Relaxed crystal structures

Pt2TlSb3 (Pm), relaxed in r2SCAN:
{"group": "Pm", "cell": {"a": 5.482, "b": 3.976, "c": 6.683, "beta": 92.65}, "sites": [["Pt", "1a", 0, 0, 0], ["Pt", "1b", 0.4634, 0.5, 0.5225], ["Tl", "1a", 0.7694, 0, 0.3629], ["Sb", "1a", 0.1959, 0, 0.6455], ["Sb", "1b", 0.2862, 0.5, 0.1433], ["Sb", "1b", 0.6969, 0.5, 0.8802]]}

Ti2SbP (P63/mmc), relaxed in PBEsol:
{"group": "P6_3/mmc", "cell": {"a": 3.594, "c": 12.492}, "sites": [["Ti", "4f", "1/3", "2/3", 0.6003], ["Sb", "2c", "1/3", "2/3", 0.25], ["P", "2a", 0, 0, 0]]}

SrCu2Sb2 (I4/mmm), relaxed in r2SCAN:
{"group": "I4/mmm", "cell": {"a": 4.485, "c": 11.451}, "sites": [["Sr", "2a", 0, 0, 0], ["Cu", "4d", 0, 0.5, 0.25], ["Sb", "4e", 0, 0, 0.3678]]}

AgSn2Sb3 (Cc), relaxed in r2SCAN:
{"group": "Cc", "cell": {"a": 7.919, "b": 13.798, "c": 7.94, "beta": 109.17}, "sites": [["Ag", "4a", 0, 0.0839, 0], ["Sn", "4a", 0.0064, 0.2499, 0.5137], ["Sn", "4a", 0.0252, 0.4186, 0.0148], ["Sb", "4a", 0.3677, 0.0814, 0.1324], ["Sb", "4a", 0.391, 0.2536, 0.6297], ["Sb", "4a", 0.4005, 0.4226, 0.1413]]}

AgSn2Sb3 (P-3m1), relaxed in r2SCAN:
{"group": "P-3m1", "cell": {"a": 4.278, "c": 10.227}, "sites": [["Ag", "1a", 0, 0, 0], ["Sb", "2d", "1/3", "2/3", 0.1488], ["Sn", "2d", "1/3", "2/3", 0.6771], ["Sb", "1b", 0, 0, 0.5]]}
